Relaxed structures: Fm-3m NbC(100) on I-42d CuGaS2(101)

9 cells of NbC(100) on 3 of CuGaS2(101), with [01-2] along [1-3-1]; the film is strained by +4.9% and −1.2% in the plane and −0.4% along its normal. The learned potential PET-MAD placed the film on the substrate, for up to three pairs of terminations. DFT then relaxed up to 6 Å on each side of the interface, with the rest of the substrate held and the rest of the film rigid, and the same atoms of each slab alone.

The interface (54 C, 30 Cu, 30 Ga, 54 Nb and 60 S atoms), relaxed in r2SCAN+rVV10:
228
Lattice="7.9583 5.8653 0 -7.9583 5.8653 0 0 0 50.4" pbc="T T F"
S -6.631 5.031 7.15
S -1.326 5.031 7.15
S 3.98 5.031 7.15
S 1.266 2.735 8.137
S -1.387 8.601 8.137
S 3.919 8.601 8.137
Ga -5.686 6.636 8.275
Ga -0.381 6.636 8.275
Ga 4.925 6.636 8.275
Ga -2.661 4.394 8.829
Ga 2.645 4.394 8.829
Ga -0.008 10.259 8.829
S -3.904 6.236 9.558
S 1.401 6.236 9.558
S 6.707 6.236 9.558
Cu 0.099 2.175 10.018
Cu -2.554 8.04 10.018
Cu 2.752 8.04 10.018
S -1.339 3.873 10.659
S 3.967 3.873 10.659
S 1.314 9.738 10.659
Cu -5.339 5.646 11.24
Cu -0.033 5.646 11.24
Cu 5.272 5.646 11.24
S 1.327 1.569 11.852
S -1.326 7.435 11.852
S 3.98 7.435 11.852
Ga -2.653 3.332 12.442
Ga 2.653 3.332 12.442
Ga 0 9.197 12.442
S -3.982 5.098 13.033
S 1.324 5.098 13.033
S 6.629 5.098 13.033
Ga 0 0.999 13.624
Ga -2.653 6.865 13.624
Ga 2.653 6.865 13.624
S -1.326 2.767 14.218
S -3.979 8.632 14.218
S 1.326 8.632 14.218
Cu -5.306 4.532 14.807
Cu 0 4.532 14.807
Cu 5.306 4.532 14.807
S -6.629 6.298 15.399
S -1.324 6.298 15.399
S 3.982 6.298 15.399
Cu -2.653 2.199 15.991
Cu 2.653 2.199 15.991
Cu 0 8.065 15.991
S -3.979 3.964 16.58
S 1.326 3.964 16.58
S -1.326 9.83 16.58
Ga -2.653 5.732 17.173
Ga 2.653 5.732 17.173
Ga 0 11.597 17.173
S -1.329 1.633 17.765
S -3.982 7.498 17.765
S 1.324 7.498 17.765
Ga 0 3.399 18.356
Ga -2.653 9.264 18.356
Ga 2.653 9.264 18.356
S -6.632 5.166 18.95
S -1.326 5.166 18.95
S 3.979 5.166 18.95
Cu -5.306 6.931 19.539
Cu 0 6.932 19.539
Cu 5.306 6.931 19.539
S 1.329 2.832 20.131
S -1.324 8.698 20.131
S 3.982 8.698 20.131
Cu -2.653 4.599 20.722
Cu 2.653 4.599 20.722
Cu 0 10.464 20.722
S -3.979 6.364 21.312
S 1.326 6.364 21.312
S 6.632 6.364 21.312
Ga 0 2.266 21.905
Ga -2.653 8.131 21.905
Ga 2.653 8.131 21.905
S -1.329 4.032 22.497
S 3.977 4.032 22.497
S 1.324 9.898 22.497
Ga -5.306 5.798 23.088
Ga 0 5.798 23.088
Ga 5.306 5.799 23.088
S 1.326 1.701 23.682
S -1.326 7.566 23.682
S 3.979 7.566 23.682
Cu -2.653 3.466 24.271
Cu 2.653 3.466 24.271
Cu 0 9.331 24.271
S 6.672 5.234 24.843
S -3.968 5.229 24.87
S 1.31 5.224 24.886
Cu -0.026 1.166 25.454
Cu -2.616 6.97 25.481
Cu 2.668 6.976 25.468
S -1.378 2.913 26.05
S 1.326 8.745 26.024
S -3.915 8.791 25.958
Ga -5.31 4.637 26.632
Ga 5.396 4.636 26.643
Ga -0.054 4.652 26.646
S -6.595 6.438 27.16
S 4.117 6.443 27.157
S -1.33 6.432 27.293
Ga 2.696 2.379 27.691
Ga -2.651 2.415 27.907
Ga 0.097 8.145 27.878
S 1.294 4.042 28.404
S -4.072 4.148 28.535
Cu 2.518 5.861 28.49
S -1.264 9.912 28.485
Cu -0.122 0.097 28.714
Cu -2.958 6.088 28.776
S 1.481 7.51 29.484
S -1.366 1.72 29.568
S -4.193 7.756 29.558
Cu 0.522 2.843 30.165
Cu -2.486 9.102 30.175
Cu 2.315 9.506 30.151
C 0.873 2.498 32.036
C -1.812 4.508 32.033
C 2.622 5.139 32.037
C 1.736 9.733 32.007
C 7.045 5.763 32.105
C -0.043 7.062 32.134
C 4.387 7.716 32.093
C -2.667 9.052 32.09
Nb -1.413 2.226 32.166
Nb 3.075 2.856 32.158
Nb -3.971 4.197 32.236
Nb 0.399 4.864 32.228
Nb 4.824 5.506 32.226
Nb -6.647 6.082 32.225
C -4.43 6.407 32.159
Nb -2.199 6.699 32.246
Nb 2.183 7.376 32.174
Nb -0.481 9.393 32.227
C -1.354 2.199 34.308
Nb 0.87 2.512 34.303
C 3.063 2.867 34.275
C -4.006 4.172 34.298
C 0.417 4.812 34.285
Nb 2.622 5.12 34.332
C 4.831 5.467 34.283
Nb 7.042 5.85 34.34
C -6.658 6.095 34.28
C -2.225 6.748 34.3
C 2.191 7.402 34.296
Nb 4.375 7.766 34.343
Nb -2.688 9.046 34.331
C -0.481 9.394 34.284
Nb 1.74 9.666 34.335
Nb -1.768 4.402 34.359
Nb -4.455 6.474 34.356
Nb -0.014 7.131 34.358
Nb -1.36 2.204 36.515
C 0.854 2.536 36.544
Nb 3.061 2.853 36.507
Nb -4.014 4.179 36.516
Nb 0.406 4.825 36.506
C 2.628 5.133 36.547
Nb 4.849 5.443 36.509
Nb -6.665 6.126 36.502
Nb -2.244 6.788 36.516
Nb 2.197 7.408 36.512
C -2.679 9.053 36.548
Nb -0.459 9.35 36.503
C 1.748 9.703 36.54
C -1.8 4.49 36.551
C 7.047 5.782 36.552
C -4.451 6.441 36.562
C -0.027 7.081 36.562
C 4.395 7.742 36.56
C -1.354 2.203 38.755
Nb 0.857 2.529 38.755
C 3.067 2.855 38.755
C -4.007 4.158 38.755
Nb -1.796 4.484 38.755
C 0.415 4.81 38.755
Nb 2.625 5.136 38.755
C 4.836 5.462 38.755
Nb 7.047 5.788 38.755
C -6.659 6.114 38.755
Nb -4.449 6.439 38.755
C -2.238 6.765 38.755
Nb -0.027 7.091 38.755
C 2.183 7.417 38.755
Nb 4.394 7.743 38.755
Nb -2.68 9.046 38.755
C -0.47 9.372 38.755
Nb 1.741 9.698 38.755
Nb -1.354 2.205 40.943
Nb 3.067 2.856 40.943
Nb -4.006 4.16 40.943
Nb 0.415 4.811 40.943
Nb 4.836 5.463 40.943
Nb -6.659 6.115 40.943
Nb -2.238 6.767 40.943
Nb 2.183 7.418 40.943
Nb -0.47 9.373 40.943
C 0.856 2.53 41.005
C -1.796 4.485 41.005
C 2.625 5.137 41.005
C 7.046 5.789 41.005
C -4.449 6.44 41.005
C -0.028 7.092 41.005
C 4.393 7.744 41.005
C -2.681 9.047 41.005
C 1.741 9.699 41.005
Nb 0.856 2.532 43.054
Nb -1.796 4.487 43.054
Nb 2.625 5.138 43.054
Nb 7.046 5.79 43.054
Nb -4.449 6.442 43.054
Nb -0.028 7.093 43.054
Nb 4.393 7.745 43.054
Nb -2.681 9.049 43.054
Nb 1.74 9.7 43.054
C -1.353 2.203 43.254
C 3.069 2.855 43.254
C -4.005 4.159 43.254
C 0.416 4.81 43.254
C 4.837 5.462 43.254
C -6.658 6.114 43.254
C -2.237 6.765 43.254
C 2.185 7.417 43.254
C -0.468 9.372 43.254

The strained slab of Fm-3m NbC(100) alone (54 C and 54 Nb atoms), relaxed in r2SCAN+rVV10:
108
Lattice="7.9583 5.8653 0 -7.9583 5.8653 0 0 0 25.6" pbc="T T F"
C 0.863 2.526 7.207
C -1.789 4.481 7.207
C 2.632 5.132 7.207
C 7.053 5.784 7.207
C -4.442 6.436 7.207
C -0.021 7.087 7.207
C 4.401 7.739 7.207
C -2.674 9.043 7.207
C 1.748 9.694 7.207
Nb -1.346 2.2 7.38
Nb 3.075 2.852 7.38
Nb -3.999 4.155 7.38
Nb 0.422 4.807 7.38
Nb 4.843 5.459 7.38
Nb -6.652 6.111 7.38
Nb -2.231 6.762 7.38
Nb 2.191 7.414 7.38
Nb -0.462 9.369 7.38
C -1.346 2.2 9.439
C 3.075 2.852 9.439
C -3.999 4.155 9.439
C 0.423 4.807 9.439
C 4.844 5.459 9.439
C -6.651 6.11 9.439
C -2.23 6.762 9.439
C 2.191 7.414 9.439
C -0.462 9.369 9.439
Nb 0.865 2.525 9.503
Nb -1.788 4.48 9.503
Nb 2.633 5.132 9.503
Nb 7.055 5.784 9.503
Nb -4.441 6.435 9.503
Nb -0.019 7.087 9.503
Nb 4.402 7.739 9.503
Nb -2.672 9.042 9.503
Nb 1.749 9.694 9.503
Nb -1.343 2.197 11.667
C 0.868 2.523 11.713
Nb 3.078 2.849 11.667
Nb -3.996 4.152 11.667
C -1.785 4.478 11.713
Nb 0.425 4.804 11.667
C 2.636 5.129 11.713
Nb 4.847 5.455 11.667
C 7.058 5.781 11.713
Nb -6.649 6.107 11.667
C -4.438 6.433 11.713
Nb -2.227 6.759 11.667
C -0.016 7.085 11.713
Nb 2.194 7.41 11.667
C 4.405 7.736 11.713
C -2.669 9.04 11.713
Nb -0.459 9.366 11.667
C 1.752 9.691 11.713
C -1.347 2.2 13.915
Nb 0.864 2.526 13.915
C 3.074 2.852 13.915
C -4 4.155 13.915
Nb -1.789 4.481 13.915
C 0.422 4.807 13.915
Nb 2.632 5.133 13.915
C 4.843 5.458 13.915
Nb 7.054 5.784 13.915
C -6.652 6.11 13.915
Nb -4.442 6.436 13.915
C -2.231 6.762 13.915
Nb -0.02 7.088 13.915
C 2.19 7.413 13.915
Nb 4.401 7.739 13.915
Nb -2.673 9.043 13.915
C -0.463 9.369 13.915
Nb 1.748 9.694 13.915
Nb -1.347 2.201 16.103
Nb 3.075 2.853 16.103
Nb -3.999 4.156 16.103
Nb 0.422 4.808 16.103
Nb 4.843 5.46 16.103
Nb -6.652 6.112 16.103
Nb -2.231 6.763 16.103
Nb 2.19 7.415 16.103
Nb -0.462 9.37 16.103
C 0.863 2.527 16.166
C -1.789 4.482 16.166
C 2.632 5.133 16.166
C 7.053 5.785 16.166
C -4.442 6.437 16.166
C -0.021 7.089 16.166
C 4.4 7.74 16.166
C -2.674 9.044 16.166
C 1.748 9.695 16.166
Nb 0.863 2.528 18.214
Nb -1.789 4.483 18.214
Nb 2.632 5.135 18.214
Nb 7.053 5.787 18.214
Nb -4.442 6.438 18.214
Nb -0.021 7.09 18.214
Nb 4.4 7.742 18.214
Nb -2.674 9.045 18.214
Nb 1.748 9.697 18.214
C -1.345 2.2 18.415
C 3.076 2.852 18.415
C -3.998 4.155 18.415
C 0.423 4.807 18.415
C 4.844 5.459 18.415
C -6.651 6.11 18.415
C -2.23 6.762 18.415
C 2.192 7.414 18.415
C -0.461 9.369 18.415

The interface (54 C, 30 Cu, 30 Ga, 54 Nb and 60 S atoms), relaxed in r2SCAN+rVV10:
228
Lattice="7.9583 5.8653 0 -7.9583 5.8653 0 0 0 50.4" pbc="T T F"
S -1.647 1.563 7.255
S -4.299 7.428 7.255
S 1.006 7.428 7.255
Cu -0.073 0.267 7.809
Cu -2.726 6.132 7.809
Cu 2.58 6.132 7.809
Cu -0.305 2.854 8.461
Cu -2.958 8.719 8.461
Cu 2.348 8.719 8.461
S -6.537 4.95 8.761
S -1.231 4.95 8.761
S 4.074 4.95 8.761
Ga -5.22 6.821 9.212
Ga 0.085 6.821 9.212
Ga 5.391 6.821 9.212
S 1.361 2.685 9.918
S -1.292 8.55 9.918
S 4.013 8.55 9.918
Ga -2.66 4.486 10.507
Ga 2.645 4.486 10.507
Ga -0.008 10.351 10.507
S -3.987 6.245 11.092
S 1.318 6.245 11.092
S 6.624 6.245 11.092
Cu 0.001 2.138 11.669
Cu -2.652 8.004 11.669
Cu 2.654 8.004 11.669
S -1.324 3.899 12.268
S 3.982 3.899 12.268
S 1.329 9.764 12.268
Cu -5.306 5.665 12.86
Cu 0 5.665 12.86
Cu 5.306 5.665 12.86
S 1.326 1.565 13.449
S -1.326 7.43 13.449
S 3.979 7.43 13.449
Ga -2.653 3.332 14.043
Ga 2.653 3.332 14.043
Ga 0 9.197 14.043
S -3.982 5.098 14.634
S 1.324 5.098 14.634
S 6.629 5.098 14.634
Ga 0 0.999 15.226
Ga -2.653 6.865 15.226
Ga 2.653 6.865 15.226
S -1.326 2.767 15.819
S -3.979 8.632 15.819
S 1.326 8.632 15.819
Cu -5.306 4.532 16.409
Cu 0 4.532 16.409
Cu 5.306 4.532 16.409
S -6.629 6.298 17
S -1.324 6.298 17
S 3.982 6.298 17
Cu -2.653 2.199 17.592
Cu 2.653 2.199 17.592
Cu 0 8.065 17.592
S -3.979 3.964 18.181
S 1.326 3.964 18.181
S -1.326 9.83 18.181
Ga -2.653 5.732 18.775
Ga 2.653 5.732 18.775
Ga 0 11.597 18.775
S -1.329 1.633 19.366
S -3.982 7.498 19.366
S 1.324 7.498 19.366
Ga 0 3.399 19.958
Ga -2.653 9.264 19.958
Ga 2.653 9.264 19.958
S -6.632 5.166 20.551
S -1.326 5.166 20.551
S 3.979 5.166 20.551
Cu -5.306 6.931 21.14
Cu 0 6.932 21.14
Cu 5.306 6.931 21.14
S 1.329 2.832 21.732
S -1.324 8.698 21.732
S 3.982 8.698 21.732
Cu -2.653 4.599 22.323
Cu 2.653 4.599 22.323
Cu 0 10.464 22.323
S -3.979 6.364 22.913
S 1.326 6.364 22.913
S 6.632 6.364 22.913
Ga 0 2.266 23.506
Ga -2.653 8.131 23.506
Ga 2.653 8.131 23.506
S -1.329 4.032 24.098
S 3.977 4.032 24.098
S 1.324 9.898 24.098
Ga -5.295 5.806 24.684
Ga 0.002 5.804 24.679
Ga 5.297 5.807 24.672
S 1.324 1.689 25.27
S 3.95 7.54 25.307
S -1.32 7.557 25.309
Cu -2.696 3.459 25.84
Cu 2.635 3.463 25.873
Cu 0.017 9.333 25.901
S -3.949 5.268 26.424
S 1.314 5.25 26.436
S 6.574 5.219 26.451
Cu -0.003 1.089 27.028
Cu 2.704 6.942 27.165
Cu -2.563 6.99 27.175
S -1.332 2.844 27.537
S -4.002 8.687 27.612
S 1.414 8.763 27.627
Ga -0.106 4.652 28.145
Ga 5.098 4.716 28.151
Ga -5.307 4.758 28.212
S -6.746 6.351 28.824
S 3.925 6.444 29.042
S -1.242 6.454 29.058
Ga -0.011 8.321 29.326
Ga 2.652 2.199 29.458
Ga -2.443 2.273 29.539
S 1.451 4.146 29.642
S -3.599 4.333 29.598
S -1.414 10.007 29.796
C 0.583 1.727 32.038
C -1.184 4.341 32.043
C -2.949 6.957 32.034
C 3.264 3.716 32.067
Nb 1.01 3.998 32.116
Nb -3.455 4.663 32.106
C -5.627 4.992 32.069
C 5.888 5.699 32.139
Nb 3.686 5.968 32.141
C 1.474 6.316 32.075
Nb -0.776 6.558 32.134
C 4.093 8.233 32.096
C -0.276 8.857 32.082
Nb -2.468 9.221 32.128
Nb -1.613 2.074 32.161
Nb -5.131 7.304 32.152
Nb 1.897 8.543 32.196
Nb 0.174 11.262 32.153
C 0.15 11.196 34.245
Nb 0.594 1.785 34.328
C -1.624 2.069 34.292
Nb 3.267 3.663 34.294
C 1.03 4.014 34.288
Nb -1.203 4.349 34.306
C -3.399 4.665 34.282
Nb -5.586 5.032 34.315
Nb 5.884 5.673 34.311
C 3.68 5.968 34.255
Nb 1.465 6.241 34.306
C -0.746 6.603 34.252
Nb -2.962 6.914 34.311
C -5.152 7.291 34.268
Nb 4.156 8.287 34.316
C 1.901 8.569 34.257
Nb -0.329 8.852 34.301
C -2.507 9.227 34.264
C 0.584 1.736 36.537
Nb -1.631 2.031 36.507
C 3.241 3.695 36.533
Nb 1.017 4.019 36.495
C -1.182 4.344 36.537
Nb -3.394 4.662 36.491
C -5.607 4.995 36.537
C 5.893 5.648 36.54
Nb 3.671 5.966 36.485
C 1.465 6.303 36.531
Nb -0.741 6.655 36.483
C -2.952 6.957 36.534
Nb -5.16 7.283 36.496
C 4.115 8.247 36.537
Nb 1.913 8.584 36.489
C -0.291 8.908 36.527
Nb -2.499 9.251 36.491
Nb 0.149 11.169 36.48
Nb 0.584 1.737 38.736
C -1.626 2.062 38.736
Nb 3.237 3.692 38.736
C 1.026 4.018 38.736
Nb -1.184 4.343 38.736
C -3.395 4.669 38.736
Nb -5.606 4.995 38.736
Nb 5.89 5.647 38.736
C 3.679 5.973 38.736
Nb 1.469 6.299 38.736
C -0.742 6.624 38.736
Nb -2.953 6.95 38.736
C -5.163 7.276 38.736
Nb 4.121 8.254 38.736
C 1.911 8.579 38.736
Nb -0.3 8.905 38.736
C -2.511 9.231 38.736
C 0.142 11.186 38.736
Nb -1.626 2.064 40.924
Nb 1.026 4.019 40.924
Nb -3.395 4.671 40.924
Nb 3.679 5.974 40.924
Nb -0.742 6.626 40.924
Nb -5.163 7.277 40.924
Nb 1.911 8.581 40.924
Nb -2.511 9.233 40.924
Nb 0.142 11.188 40.924
C 0.585 1.738 40.987
C 3.237 3.693 40.987
C -1.184 4.344 40.987
C -5.605 4.996 40.987
C 5.89 5.648 40.987
C 1.469 6.3 40.987
C -2.952 6.951 40.987
C 4.122 8.255 40.987
C -0.299 8.906 40.987
Nb 0.585 1.739 43.036
Nb 3.238 3.694 43.036
Nb -1.184 4.346 43.036
Nb -5.605 4.998 43.036
Nb 5.89 5.649 43.036
Nb 1.469 6.301 43.036
Nb -2.952 6.953 43.036
Nb 4.122 8.256 43.036
Nb -0.299 8.908 43.036
C -1.628 2.063 43.236
C 1.025 4.018 43.236
C -3.396 4.669 43.236
C 3.678 5.973 43.236
C -0.743 6.625 43.236
C -5.165 7.276 43.236
C 1.909 8.58 43.236
C -2.512 9.231 43.236
C 0.141 11.186 43.236
